Relaxed crystal structures

Y2MgO2Se2 (R-3m), relaxed in r2SCAN+rVV10:
{"group": "R-3m", "cell": {"a": 3.833, "c": 29.711}, "sites": [["Mg", "3a", 0, 0, 0], ["Y", "6c", 0, 0, 0.2142], ["O", "6c", 0, 0, 0.138], ["Se", "6c", 0, 0, 0.3855]]}

La2MgO2Se2 (P42/nmc), relaxed in r2SCAN+rVV10:
{"group": "P4_2/nmc", "origin": 1, "cell": {"a": 4.036, "c": 18.538}, "sites": [["Mg", "2a", 0, 0, 0], ["Se", "4d", 0, 0.5, 0.0878], ["La", "4d", 0, 0.5, 0.3167], ["O", "4c", 0, 0, 0.2493]]}

K4Mg2OSe3 (Cm), relaxed in r2SCAN:
{"group": "Im", "cell": {"a": 6.928, "b": 6.262, "c": 12.661, "beta": 95.76}, "sites": [["Mg", "4b", 0.02, 0.2301, 0.01], ["O", "2a", 0.1816, 0, 0.0754], ["Se", "2a", 0.7817, 0, 0.8897], ["Se", "2a", 0.3383, 0, 0.6189], ["Se", "2a", 0.698, 0, 0.3941], ["K", "2a", 0.1503, 0, 0.3014], ["K", "2a", 0.8694, 0, 0.6501], ["K", "2a", 0.3252, 0, 0.8659], ["K", "2a", 0.5936, 0, 0.1236]]}

MgMo3Se4 (P-1), relaxed in r2SCAN+rVV10:
{"group": "P-1", "cell": {"a": 6.839, "b": 6.965, "c": 6.843, "alpha": 90.88, "beta": 97.94, "gamma": 98.85}, "sites": [["Mg", "2i", 0.2381, 0.9056, 0.0434], ["Mo", "2i", 0.2381, 0.403, 0.5402], ["Mo", "2i", 0.5308, 0.2462, 0.4163], ["Mo", "2i", 0.4065, 0.545, 0.2409], ["Se", "2i", 0.3767, 0.1069, 0.7311], ["Se", "2i", 0.7116, 0.4032, 0.1379], ["Se", "2i", 0.1307, 0.7182, 0.3689], ["Se", "2i", 0.168, 0.2179, 0.2023]]}

Y3MgONSe3 (P21/m), relaxed in r2SCAN+rVV10:
{"group": "P2_1/m", "cell": {"a": 6.738, "b": 3.917, "c": 13.994, "beta": 99.64}, "sites": [["N", "2e", 0.932, 0.75, 0.0691], ["O", "2e", 0.4519, 0.25, 0.0676], ["Y", "2e", 0.1101, 0.25, 0.0928], ["Y", "2e", 0.622, 0.75, 0.0969], ["Se", "2e", 0.3346, 0.75, 0.2608], ["Se", "2e", 0.8477, 0.25, 0.2649], ["Mg", "2e", 0.0379, 0.75, 0.3647], ["Y", "2e", 0.5477, 0.25, 0.3738], ["Se", "2e", 0.7632, 0.75, 0.5041]]}

MgHf2N2Se2 (R-3m), relaxed in r2SCAN+rVV10:
{"group": "R-3m", "cell": {"a": 3.652, "c": 29.327}, "sites": [["Mg", "3a", 0, 0, 0], ["Hf", "6c", 0, 0, 0.2101], ["N", "6c", 0, 0, 0.1373], ["Se", "6c", 0, 0, 0.3884]]}

Y6Mg3O2N2Se6F2 (P-1), relaxed in r2SCAN+rVV10:
{"group": "P-1", "cell": {"a": 6.723, "b": 6.706, "c": 10.176, "alpha": 96.28, "beta": 96.41, "gamma": 120.14}, "sites": [["N", "2i", 0.3478, 0.3563, 0.0851], ["O", "2i", 0.7008, 0.0436, 0.0856], ["F", "2i", 0.0393, 0.6854, 0.0878], ["Y", "2i", 0.6906, 0.7076, 0.1388], ["Y", "2i", 0.3942, 0.0685, 0.1422], ["Y", "2i", 0.0586, 0.3683, 0.1572], ["Se", "2i", 0.1119, 0.1037, 0.3442], ["Se", "2i", 0.4441, 0.7848, 0.3452], ["Se", "2i", 0.7846, 0.4549, 0.3451], ["Mg", "1h", 0.5, 0.5, 0.5], ["Mg", "2i", 0.8319, 0.167, 0.4969]]}

Y2MgNSe2F (P21/m), relaxed in r2SCAN+rVV10:
{"group": "P2_1/m", "cell": {"a": 6.974, "b": 3.875, "c": 10.093, "beta": 102.55}, "sites": [["N", "2e", 0.139, 0.75, 0.0819], ["F", "2e", 0.5634, 0.25, 0.0829], ["Y", "2e", 0.9983, 0.25, 0.139], ["Y", "2e", 0.446, 0.75, 0.1584], ["Se", "2e", 0.8653, 0.75, 0.3368], ["Se", "2e", 0.3747, 0.25, 0.3544], ["Mg", "2e", 0.2396, 0.75, 0.5044]]}

Y2Mg3ONSe3Br (P21/m), relaxed in r2SCAN+rVV10:
{"group": "P2_1/m", "cell": {"a": 6.662, "b": 3.852, "c": 16.738, "beta": 89.85}, "sites": [["N", "2e", 0.0886, 0.75, 0.0571], ["O", "2e", 0.5762, 0.25, 0.0565], ["Y", "2e", 0.9221, 0.25, 0.0764], ["Y", "2e", 0.4079, 0.75, 0.0818], ["Br", "2e", 0.7517, 0.75, 0.2198], ["Se", "2e", 0.2621, 0.25, 0.2188], ["Mg", "2e", 0.1094, 0.75, 0.3059], ["Mg", "2e", 0.5649, 0.25, 0.317], ["Se", "2e", 0.4173, 0.75, 0.4101], ["Se", "2e", 0.9167, 0.25, 0.4016], ["Mg", "2e", 0.7599, 0.75, 0.4974]]}

Nd6Mg3O2N2Se6F2 (P-1), relaxed in r2SCAN:
{"group": "P-1", "cell": {"a": 6.968, "b": 6.956, "c": 10.439, "alpha": 96.35, "beta": 96.47, "gamma": 120.11}, "sites": [["N", "2i", 0.3505, 0.3578, 0.087], ["O", "2i", 0.7014, 0.0427, 0.0863], ["F", "2i", 0.0361, 0.6862, 0.0879], ["Nd", "2i", 0.6959, 0.7099, 0.1429], ["Nd", "2i", 0.3949, 0.0677, 0.1468], ["Nd", "2i", 0.0604, 0.3713, 0.1619], ["Se", "2i", 0.1153, 0.1082, 0.3514], ["Se", "2i", 0.4474, 0.787, 0.3518], ["Se", "2i", 0.786, 0.4561, 0.3523], ["Mg", "1h", 0.5, 0.5, 0.5], ["Mg", "2i", 0.8318, 0.1673, 0.4985]]}

Y6Mg3O2N2H2Se6 (P-1), relaxed in r2SCAN:
{"group": "P-1", "cell": {"a": 6.745, "b": 6.721, "c": 10.163, "alpha": 96.07, "beta": 96.77, "gamma": 120.11}, "sites": [["N", "2i", 0.3433, 0.3561, 0.0829], ["O", "2i", 0.7, 0.0434, 0.085], ["H", "2i", 0.0388, 0.6863, 0.085], ["Y", "2i", 0.6884, 0.7076, 0.1396], ["Y", "2i", 0.3928, 0.0689, 0.1412], ["Y", "2i", 0.0559, 0.3683, 0.154], ["Se", "2i", 0.1117, 0.1038, 0.3436], ["Se", "2i", 0.4403, 0.7846, 0.3442], ["Se", "2i", 0.7846, 0.4562, 0.3442], ["Mg", "1h", 0.5, 0.5, 0.5], ["Mg", "2i", 0.8317, 0.1661, 0.4962]]}

Lu6Mg3O2N2Se6F2 (P-1), relaxed in r2SCAN+rVV10:
{"group": "P-1", "cell": {"a": 6.613, "b": 6.581, "c": 10.049, "alpha": 96.19, "beta": 96.46, "gamma": 120.21}, "sites": [["N", "2i", 0.3458, 0.3555, 0.0836], ["O", "2i", 0.6996, 0.0434, 0.0852], ["F", "2i", 0.0426, 0.6854, 0.0873], ["Lu", "2i", 0.686, 0.7059, 0.137], ["Lu", "2i", 0.3937, 0.0692, 0.14], ["Lu", "2i", 0.0582, 0.3667, 0.1555], ["Se", "2i", 0.1095, 0.1013, 0.3398], ["Se", "2i", 0.4417, 0.7833, 0.3415], ["Se", "2i", 0.7831, 0.4541, 0.3406], ["Mg", "1h", 0.5, 0.5, 0.5], ["Mg", "2i", 0.832, 0.1669, 0.4961]]}

Y6Mg6N4Se7Br2F2 (C2/m), relaxed in r2SCAN:
{"group": "C2/m", "cell": {"a": 6.714, "b": 11.649, "c": 13.679, "beta": 99.1}, "sites": [["F", "4i", 0.6753, 0, 0.073], ["N", "8j", 0.6966, 0.3406, 0.0675], ["Y", "4i", 0.3563, 0, 0.1163], ["Y", "8j", 0.8729, 0.177, 0.098], ["Br", "4i", 0.0849, 0, 0.2688], ["Se", "8j", 0.0943, 0.3345, 0.2677], ["Mg", "4i", 0.7716, 0, 0.3826], ["Mg", "8j", 0.8086, 0.3205, 0.3825], ["Se", "2d", 0, 0.5, 0.5], ["Se", "4h", 0, 0.1602, 0.5]]}

Y2MgNSe2F (P-1), relaxed in r2SCAN:
{"group": "P-1", "cell": {"a": 6.747, "b": 7.9, "c": 10.198, "alpha": 90.44, "beta": 102.88, "gamma": 89.45}, "sites": [["N", "2i", 0.3584, 0.7387, 0.0799], ["N", "2i", 0.8508, -0.0169, 0.0859], ["F", "2i", 0.3632, 0.2642, 0.0938], ["F", "2i", 0.8771, 0.5255, 0.0815], ["Y", "2i", 0.7032, 0.7621, 0.1524], ["Y", "2i", 0.1977, 0.9834, 0.137], ["Y", "2i", 0.7257, 0.223, 0.1427], ["Y", "2i", 0.2363, 0.5218, 0.1579], ["Se", "2i", 0.1127, 0.745, 0.3507], ["Se", "2i", 0.6085, 0.0008, 0.3473], ["Se", "2i", 0.1149, 0.2521, 0.3391], ["Se", "2i", 0.6202, 0.4956, 0.3441], ["Mg", "2i", 0.5021, 0.7487, 0.5014], ["Mg", "1b", 0, 0, 0.5], ["Mg", "1g", 0, 0.5, 0.5]]}

Y4Mg4ON2Se5BrF (P-1), relaxed in r2SCAN+rVV10:
{"group": "P-1", "cell": {"a": 6.682, "b": 7.719, "c": 13.525, "alpha": 89.87, "beta": 99.63, "gamma": 89.87}, "sites": [["N", "2i", 0.9413, 0.6335, 0.0666], ["N", "2i", 0.4242, 0.873, 0.0647], ["F", "2i", 0.9482, 0.1143, 0.0739], ["O", "2i", 0.4446, 0.3792, 0.0704], ["Y", "2i", 0.6172, 0.6335, 0.1012], ["Y", "2i", 0.1308, 0.8591, 0.1204], ["Y", "2i", 0.5989, 0.1156, 0.1014], ["Y", "2i", 0.1251, 0.3886, 0.0992], ["Se", "2i", 0.3434, 0.6204, 0.2689], ["Se", "2i", 0.8386, 0.8794, 0.266], ["Se", "2i", 0.3322, 0.1323, 0.2655], ["Br", "2i", 0.8384, 0.3722, 0.2622], ["Mg", "2i", 0.0553, 0.6401, 0.383], ["Mg", "2i", 0.5417, 0.8769, 0.3739], ["Mg", "2i", 0.054, 0.1122, 0.3845], ["Mg", "2i", 0.5222, 0.3734, 0.3857], ["Se", "2i", 0.7591, 0.6222, 0.4969], ["Se", "2i", 0.7441, 0.1262, 0.4946]]}

Y6Mg3O2N2Se6F2 (P-1), relaxed in r2SCAN+rVV10:
{"group": "P-1", "cell": {"a": 6.692, "b": 6.616, "c": 10.5, "alpha": 95.47, "beta": 96.69, "gamma": 120.3}, "sites": [["N", "2i", 0.3427, 0.3531, 0.0814], ["O", "2i", 0.7111, 0.0611, 0.0833], ["F", "2i", 0.0333, 0.6641, 0.0939], ["Y", "2i", 0.6893, 0.7048, 0.1314], ["Y", "2i", 0.3872, 0.0597, 0.1333], ["Mg", "2i", 0.0466, 0.3527, 0.1208], ["Se", "2i", 0.1144, 0.117, 0.3349], ["Se", "2i", 0.437, 0.7711, 0.3368], ["Se", "2i", 0.7677, 0.4507, 0.3403], ["Mg", "1h", 0.5, 0.5, 0.5], ["Y", "2i", 0.8324, 0.1639, 0.4982]]}
